Relaxed structures from a DFT study of interstitial H at the As core of the 90° Shockley partial in GaAs (F-43m)

They can include metastable forms and reference structures, such as a clean host or a free molecule. Learned potentials proposed many of the starting structures, and made any amorphous part.

The defect in the dipole's cell (As288Ga288H, charge -1), relaxed in r2SCAN:
577
Lattice="19.6274 -19.6999 0.0151 21.968 19.6999 -0.0305 0 0 16.0337" pbc="T T T"
Ga 20.284 -9.441 0.002
As 20.324 -6.983 0.007
As 27.208 -6.981 0.006
Ga 22.642 -6.153 0.006
Ga 29.514 -6.199 0.021
Ga 8.599 -6.118 0.007
As 36.282 -3.855 0.006
As 29.583 -3.75 0.039
As 8.509 -3.66 0.008
As 22.762 -3.697 0.011
Ga 3.819 -2.864 0.002
Ga 18.192 -2.879 0.003
Ga 25.078 -2.859 0.007
As 18.528 -0.434 0.004
As 25.361 -0.407 0.008
Ga 1.121 0.414 0.007
Ga 20.848 0.414 -0.006
As 21.13 2.863 0.003
As 28.09 2.87 0.018
As 14.353 2.997 -0.009
Ga 16.636 3.743 0.001
Ga 23.458 3.704 0.007
As 30.563 6.114 0.025
As 16.708 6.177 0.002
As 23.574 6.16 0
Ga 32.913 6.929 -0.021
Ga 19.003 6.979 -0.004
Ga 25.901 6.983 0.005
As 19.027 9.424 -0.006
As 25.943 9.443 -0.007
Ga 14.431 10.206 0.013
Ga 21.322 10.258 -0.014
Ga 28.269 10.266 -0.001
As 14.413 12.643 0.043
As 28.248 12.729 -0.018
Ga 16.712 13.418 -0.004
Ga 23.589 13.542 -0.024
Ga 18.882 16.782 -0.027
As 3.461 -0.414 0.067
Ga 7.912 0.4 0.051
Ga 30.487 3.633 0.07
Ga 31.886 -3 0.169
Ga 13.886 0.614 0.27
As 32.302 -0.594 0.527
Ga 11.642 0.608 1.303
As 34.645 -0.61 1.679
As 12.244 -3.573 1.847
Ga 12.181 -6.057 1.935
As 10.963 2.931 1.893
Ga 8.701 7.017 1.943
As 16.972 -16.824 1.988
Ga 19.277 -15.988 2
As 19.163 -13.536 2.002
As 26.043 -13.503 1.985
Ga 14.455 -12.761 2.002
Ga 21.47 -12.716 2.003
As 14.46 -10.275 1.999
As 21.438 -10.262 2.004
As 28.306 -10.252 1.989
Ga 30.618 -9.504 2
Ga 9.815 -9.397 2.015
Ga 16.795 -9.444 2.008
Ga 23.74 -9.431 2.007
As 30.613 -7.08 2.009
As 16.839 -6.975 2.016
As 23.771 -6.98 2.009
As 9.831 -6.903 2.005
Ga 19.177 -6.161 2.013
Ga 26.077 -6.168 2.007
As 5.033 -3.666 2.014
As 19.303 -3.701 2.023
As 26.165 -3.714 2.009
Ga 35.098 -3.018 1.964
Ga 21.639 -2.865 2.015
Ga 28.467 -2.916 2.021
Ga 14.687 -2.816 1.979
As 28.71 -0.458 1.981
As 21.917 -0.414 2.024
Ga 17.497 0.401 2.037
Ga 24.246 0.436 2.006
Ga 39.335 0.432 1.981
As 4.235 2.873 1.99
As 17.709 2.858 2.006
As 24.598 2.88 2.017
Ga 34.12 3.548 1.977
Ga 20.011 3.687 2.011
Ga 26.962 3.697 2.034
Ga 6.488 3.756 1.955
Ga 13.205 3.819 1.968
As 20.125 6.142 2.002
As 34.085 6.055 1.974
As 13.265 6.238 1.999
As 27.065 6.161 2.015
Ga 15.571 6.977 2.005
Ga 22.43 6.983 2.004
Ga 29.416 6.956 2.035
As 15.583 9.411 2.012
As 22.473 9.441 1.994
As 29.455 9.441 2.006
Ga 17.879 10.214 2.005
Ga 24.785 10.274 1.995
As 17.855 12.655 2.005
As 24.766 12.734 1.984
Ga 20.132 13.51 1.985
Ga 27.083 13.574 1.989
As 20.035 15.962 1.973
Ga 22.308 16.81 1.971
As 22.006 19.269 1.985
Ga 32.901 -6.301 2.089
Ga 7.354 -2.79 2.055
As 15.207 -0.405 2.061
Ga 4.657 0.426 2.056
As 31.668 2.754 2.087
As 32.859 -3.874 2.191
As 7.04 -0.336 2.196
Ga 30.996 0.357 2.355
As 11.755 -0.364 3.632
Ga 35.707 0.403 3.796
Ga 11.197 -2.754 3.909
As 38.101 -0.435 3.885
Ga 9.852 3.805 3.922
As 9.842 6.237 3.941
As 20.435 -16.824 4.005
Ga 22.727 -15.993 4.012
As 15.669 -13.551 4.001
As 22.615 -13.543 4.009
Ga 17.992 -12.725 4.005
Ga 24.906 -12.719 4.005
As 10.978 -10.269 4.013
As 17.969 -10.265 4.008
As 24.865 -10.273 4.008
Ga 27.161 -9.473 3.999
Ga 13.302 -9.396 3.995
Ga 20.289 -9.445 4.009
As 20.33 -6.988 4.012
As 27.161 -7.04 4.01
As 13.325 -6.906 3.977
Ga 29.471 -6.326 4.011
Ga 22.644 -6.155 4.013
Ga 15.682 -6.117 4.019
Ga 8.678 -6.003 4.017
As 29.459 -3.913 4.005
As 36.246 -3.766 3.985
As 15.779 -3.651 4.032
As 22.763 -3.701 4.015
As 8.707 -3.494 4.023
Ga 3.799 -2.875 4.009
Ga 18.161 -2.858 4.027
Ga 25.076 -2.872 4.013
As 3.465 -0.42 4.014
As 25.331 -0.418 4.012
Ga 1.154 0.424 3.993
Ga 14.053 0.392 4.05
Ga 27.636 0.401 3.965
As 28.129 2.833 4.036
As 35.407 2.845 3.957
As 14.276 2.866 3.958
As 21.136 2.865 4.018
As 7.569 3 3.986
Ga 16.573 3.672 4.003
Ga 23.461 3.709 4.019
Ga 37.744 3.69 3.956
As 16.678 6.125 4.006
As 23.584 6.169 4.009
Ga 18.979 6.943 4.007
Ga 32.93 6.935 3.989
Ga 12.134 7.019 4.002
Ga 25.911 7.003 4.011
As 12.13 9.445 4.009
As 19.019 9.392 4.002
As 25.965 9.469 3.999
Ga 14.443 10.188 4.023
Ga 21.312 10.242 3.999
Ga 28.297 10.312 4
As 21.285 12.696 3.989
As 28.309 12.793 3.988
Ga 16.695 13.48 3.993
Ga 23.583 13.53 3.987
As 23.475 15.983 3.976
Ga 18.863 16.814 3.952
As 18.501 -0.414 4.093
Ga 20.84 0.415 4.058
Ga 30.56 3.599 4.098
As 30.585 6.092 4.052
As 14.431 12.615 4.051
Ga 31.677 -3.046 4.195
Ga 8.075 0.612 4.283
As 31.153 -0.642 4.694
Ga 10.311 0.601 5.325
As 28.884 -0.609 5.803
As 34.815 -0.485 5.841
Ga 39.261 0.415 5.91
As 10.934 2.927 5.905
As 21.989 19.284 5.95
As 16.952 -16.831 5.998
Ga 19.265 -16.001 6.009
As 19.156 -13.545 6.013
As 26.04 -13.5 6.024
Ga 14.502 -12.711 6.006
Ga 21.464 -12.724 6.016
As 21.431 -10.268 6.017
As 28.309 -10.254 6.004
As 14.484 -10.241 5.997
Ga 30.611 -9.476 6.03
Ga 9.817 -9.396 6.017
Ga 16.815 -9.43 6.011
Ga 23.734 -9.44 6.011
As 16.858 -6.97 6.009
As 23.762 -6.991 6.018
As 30.608 -7.047 6.039
As 9.831 -6.904 6.019
Ga 19.193 -6.157 6.017
Ga 26.068 -6.193 6.018
Ga 12.179 -6.058 6.002
As 5.01 -3.695 6.005
As 19.323 -3.702 6.018
As 26.139 -3.747 6.023
As 12.232 -3.57 6.002
Ga 28.442 -3.014 5.998
Ga 35.093 -2.951 5.974
Ga 21.661 -2.867 6.026
Ga 7.316 -2.811 6.007
As 21.984 -0.421 6.04
Ga 24.304 0.437 6.037
As 4.229 2.88 6.008
As 17.683 2.856 6.018
As 24.609 2.884 6.022
Ga 13.225 3.715 5.972
Ga 20 3.676 6.017
Ga 26.966 3.701 6.011
Ga 34.225 3.677 6.006
Ga 6.493 3.76 6.016
As 20.118 6.133 6.012
As 34.149 6.144 5.99
As 13.25 6.165 5.993
As 27.068 6.165 6.013
Ga 15.553 6.946 6.01
Ga 8.705 7.008 5.963
Ga 22.425 6.974 6.01
Ga 29.413 6.978 6.025
As 15.579 9.384 6.02
As 22.47 9.431 6.003
As 29.453 9.456 6.006
Ga 17.872 10.21 5.997
Ga 24.781 10.262 6.001
As 17.851 12.656 5.981
As 24.758 12.719 5.991
Ga 20.126 13.523 5.984
Ga 27.072 13.553 5.986
As 20.021 15.981 5.961
Ga 22.3 16.825 5.971
Ga 32.91 -6.298 6.062
As 32.881 -3.869 6.115
Ga 14.644 -2.787 6.06
As 6.76 -0.4 6.091
Ga 4.483 0.418 6.051
Ga 17.317 0.411 6.09
As 31.899 2.816 6.108
As 14.924 -0.336 6.205
Ga 32.582 0.427 6.343
As 10.203 -0.388 7.634
Ga 35.948 0.383 7.81
Ga 10.82 -2.777 7.909
As 38.244 -0.445 7.943
Ga 9.867 3.776 7.926
As 20.422 -16.827 8.019
Ga 22.714 -15.996 8.022
As 15.673 -13.542 8.015
As 22.618 -13.538 8.021
Ga 17.994 -12.717 8.021
Ga 24.901 -12.674 8.016
As 10.981 -10.256 8.025
As 17.97 -10.255 8.021
As 24.879 -10.231 8.018
Ga 13.315 -9.422 8.007
Ga 20.291 -9.436 8.023
Ga 27.184 -9.426 8.008
As 20.333 -6.977 8.027
As 27.21 -6.979 8.024
As 13.359 -6.948 7.986
Ga 29.516 -6.186 8.041
Ga 8.601 -6.118 8.025
Ga 15.709 -6.145 8.017
Ga 22.653 -6.149 8.028
As 36.256 -3.814 7.953
As 8.51 -3.66 8.028
As 15.839 -3.689 8.015
As 22.782 -3.69 8.033
As 29.574 -3.732 8.039
Ga 3.818 -2.862 8.019
Ga 18.201 -2.873 8.028
Ga 25.107 -2.859 8.033
As 18.542 -0.43 8.032
As 25.523 -0.416 7.972
Ga 1.111 0.415 8.027
Ga 20.869 0.412 8.031
Ga 27.92 0.424 7.971
As 35.431 2.814 7.993
As 7.625 2.882 7.996
As 21.134 2.863 8.023
As 28.178 2.868 7.989
As 14.351 2.998 8.009
Ga 16.633 3.746 8.021
Ga 23.462 3.703 8.021
Ga 37.742 3.697 7.989
As 30.592 6.118 8.017
As 9.835 6.211 7.963
As 16.705 6.179 8.02
As 23.576 6.159 8.017
Ga 12.132 6.99 7.995
Ga 18.999 6.98 8.011
Ga 25.904 6.98 8.016
Ga 32.934 6.953 7.998
As 12.129 9.422 8.01
As 19.027 9.424 8.004
As 25.945 9.441 8.008
Ga 14.437 10.184 8.022
Ga 21.32 10.261 8.003
Ga 28.269 10.27 8.01
As 14.423 12.613 8.042
As 21.288 12.715 7.991
As 28.249 12.732 7.998
Ga 16.702 13.446 7.977
Ga 23.588 13.545 7.992
As 23.484 15.999 7.979
Ga 18.868 16.791 7.967
As 3.454 -0.412 8.085
Ga 7.914 0.401 8.071
Ga 30.581 3.634 8.063
Ga 31.897 -3.027 8.172
Ga 13.883 0.615 8.291
As 32.449 -0.63 8.575
Ga 11.64 0.609 9.322
As 34.744 -0.664 9.65
As 12.245 -3.573 9.866
As 10.962 2.931 9.911
As 16.962 -16.834 10.017
Ga 19.268 -15.993 10.026
As 19.161 -13.54 10.024
As 26.043 -13.498 10.004
Ga 14.458 -12.759 10.021
Ga 21.469 -12.715 10.024
As 14.465 -10.273 10.019
As 21.442 -10.259 10.024
As 28.305 -10.244 10.01
Ga 30.609 -9.482 10.027
Ga 9.818 -9.396 10.036
Ga 16.799 -9.441 10.027
Ga 23.746 -9.423 10.027
As 30.606 -7.052 10.042
As 16.847 -6.971 10.035
As 23.787 -6.971 10.03
As 9.833 -6.902 10.025
Ga 19.186 -6.156 10.033
Ga 12.182 -6.056 9.955
Ga 26.094 -6.15 10.03
As 5.03 -3.667 10.032
As 19.322 -3.695 10.043
As 26.206 -3.695 10.037
Ga 35.121 -3.081 9.968
Ga 21.666 -2.859 10.038
Ga 14.688 -2.815 9.997
As 22.006 -0.412 10.031
As 28.849 -0.444 10.041
Ga 24.381 0.421 10.007
Ga 39.278 0.413 9.981
As 4.235 2.874 10.009
As 17.709 2.862 10.024
As 24.627 2.874 10.014
Ga 34.107 3.554 9.994
Ga 20.011 3.693 10.026
Ga 26.99 3.677 10.015
Ga 6.488 3.76 9.974
Ga 13.204 3.82 9.986
As 20.123 6.147 10.018
As 27.078 6.147 10.011
As 34.092 6.061 9.993
As 13.264 6.238 10.018
Ga 8.7 7.023 9.964
Ga 15.57 6.979 10.025
Ga 22.43 6.985 10.018
Ga 29.422 6.965 10.025
As 15.581 9.412 10.033
As 22.471 9.443 10.01
As 29.456 9.446 10.011
Ga 17.876 10.218 10.007
Ga 24.785 10.274 10.009
As 17.849 12.659 9.989
As 24.764 12.734 10
Ga 20.124 13.516 9.995
Ga 27.082 13.573 10.006
As 20.021 15.968 9.974
Ga 22.295 16.813 9.98
As 21.968 19.269 9.988
Ga 32.915 -6.34 10.082
Ga 28.519 -2.893 10.058
Ga 7.351 -2.791 10.073
As 15.207 -0.404 10.078
Ga 4.652 0.426 10.075
Ga 17.496 0.404 10.054
As 31.67 2.794 10.101
As 32.891 -3.936 10.165
As 7.036 -0.337 10.214
Ga 31.136 0.378 10.356
As 11.753 -0.364 11.649
Ga 35.593 0.344 11.803
Ga 11.195 -2.754 11.926
As 38.068 -0.44 11.911
Ga 9.853 3.807 11.939
As 20.437 -16.825 12.024
Ga 22.728 -15.989 12.031
As 15.647 -13.582 12.021
As 22.622 -13.535 12.027
Ga 17.975 -12.74 12.026
Ga 24.914 -12.701 12.023
As 10.979 -10.276 12.034
As 17.964 -10.277 12.026
As 24.884 -10.249 12.027
Ga 13.3 -9.401 12.015
Ga 20.287 -9.447 12.028
Ga 27.181 -9.428 12.02
As 20.338 -6.987 12.031
As 27.205 -6.984 12.034
As 13.326 -6.91 11.995
Ga 29.509 -6.199 12.046
Ga 15.682 -6.119 12.036
Ga 22.655 -6.147 12.033
Ga 8.677 -6.004 12.034
As 36.279 -3.827 11.984
As 15.781 -3.651 12.047
As 22.794 -3.692 12.037
As 8.704 -3.495 12.04
Ga 3.79 -2.876 12.024
Ga 18.165 -2.857 12.038
Ga 25.118 -2.856 12.047
As 3.449 -0.421 12.026
Ga 1.131 0.419 12.001
Ga 20.866 0.414 12.047
As 35.346 2.789 11.986
As 14.278 2.867 11.973
As 21.145 2.866 12.024
As 28.121 2.871 12.049
As 7.57 3.001 12.003
Ga 16.573 3.677 12.02
Ga 23.475 3.703 12.021
Ga 37.701 3.65 11.985
As 16.678 6.131 12.026
As 9.842 6.239 11.958
As 23.589 6.164 12.016
Ga 32.927 6.925 12.01
Ga 12.133 7.023 12.019
Ga 18.978 6.952 12.021
Ga 25.918 6.992 12.014
As 12.129 9.449 12.024
As 19.013 9.402 12.014
As 25.966 9.462 12.009
Ga 14.441 10.194 12.047
Ga 21.308 10.245 12.013
Ga 28.297 10.306 12.013
As 21.277 12.7 12.002
As 28.308 12.789 12.004
Ga 16.707 13.439 11.997
Ga 23.576 13.531 12.001
As 23.464 15.985 11.989
Ga 18.871 16.818 11.968
As 29.577 -3.758 12.062
Ga 31.843 -2.901 12.132
As 18.518 -0.413 12.096
As 25.444 -0.408 12.05
Ga 14.051 0.392 12.065
Ga 27.79 0.427 12.067
Ga 30.51 3.665 12.092
As 30.571 6.135 12.051
As 14.428 12.618 12.073
As 32.36 -0.539 12.199
Ga 8.074 0.612 12.299
Ga 10.31 0.602 13.341
Ga 39.253 0.396 13.922
As 10.935 2.927 13.92
As 16.945 -16.846 14.015
Ga 19.258 -16.005 14.023
As 19.154 -13.548 14.03
As 26.044 -13.495 14.039
Ga 14.453 -12.766 14.023
Ga 21.465 -12.72 14.031
As 14.461 -10.281 14.013
As 21.439 -10.262 14.033
As 28.314 -10.244 14.019
Ga 16.796 -9.452 14.026
Ga 30.614 -9.46 14.04
Ga 9.815 -9.4 14.035
Ga 23.743 -9.423 14.028
As 16.848 -6.987 14.024
As 23.784 -6.969 14.037
As 9.83 -6.907 14.036
Ga 19.184 -6.166 14.03
Ga 12.177 -6.06 14.018
Ga 26.094 -6.147 14.039
As 5.006 -3.698 14.019
As 19.318 -3.709 14.028
As 12.231 -3.572 14.017
Ga 35.179 -3.101 14.02
Ga 21.656 -2.871 14.032
Ga 7.312 -2.811 14.022
As 35.165 -0.657 13.976
As 21.976 -0.423 14.038
Ga 24.292 0.436 14.028
As 4.232 2.88 14.022
As 17.688 2.856 14.03
As 24.6 2.884 14.035
Ga 34.103 3.53 14.025
Ga 13.227 3.714 13.986
Ga 20.005 3.678 14.025
Ga 26.95 3.714 14.041
Ga 6.496 3.763 14.031
As 34.091 6.044 14.013
As 20.12 6.137 14.024
As 13.253 6.163 14.006
As 27.061 6.173 14.031
Ga 8.708 7.015 13.978
Ga 15.552 6.953 14.031
Ga 22.43 6.972 14.021
Ga 29.406 6.981 14.049
As 15.576 9.393 14.046
As 22.469 9.43 14.015
As 29.449 9.457 14.026
Ga 17.873 10.208 14.019
Ga 24.782 10.258 14.013
As 17.848 12.65 14.009
As 24.755 12.716 14.004
Ga 20.122 13.521 14.004
Ga 27.069 13.548 14.002
As 20.017 15.978 13.984
Ga 22.296 16.822 13.992
As 21.987 19.28 13.973
As 30.619 -7.028 14.051
Ga 32.914 -6.255 14.087
As 32.895 -3.827 14.132
As 26.21 -3.692 14.055
Ga 28.525 -2.88 14.065
Ga 14.643 -2.788 14.073
As 6.756 -0.401 14.104
As 28.892 -0.439 14.106
Ga 4.478 0.417 14.061
Ga 17.32 0.411 14.092
As 31.673 2.783 14.115
As 14.927 -0.337 14.215
Ga 31.283 0.33 14.175
H 33.741 -0.395 14.386
As 10.202 -0.388 15.649
Ga 10.82 -2.777 15.924
Ga 9.869 3.776 15.94
As 20.426 -16.829 16.03
Ga 22.717 -15.996 16.034
As 15.661 -13.551 16.029
As 22.62 -13.538 16.035
Ga 17.986 -12.723 16.033
Ga 24.902 -12.674 16.03
As 10.972 -10.273 16.04
As 17.962 -10.262 16.035
As 24.879 -10.231 16.033
Ga 13.305 -9.435 16.019
Ga 27.183 -9.427 16.023
As 13.353 -6.958 15.999
Ga 15.702 -6.152 16.03
As 15.832 -3.694 16.028
As 38.307 -0.449 16.009
Ga 27.683 0.436 16.013
Ga 36.024 0.377 15.983
As 35.413 2.785 16.005
As 7.626 2.882 16.011
Ga 37.726 3.691 15.992
As 9.838 6.211 15.976
Ga 12.135 6.987 16.006
As 12.132 9.418 16.015
As 21.289 12.712 16.009
As 23.485 15.996 15.996
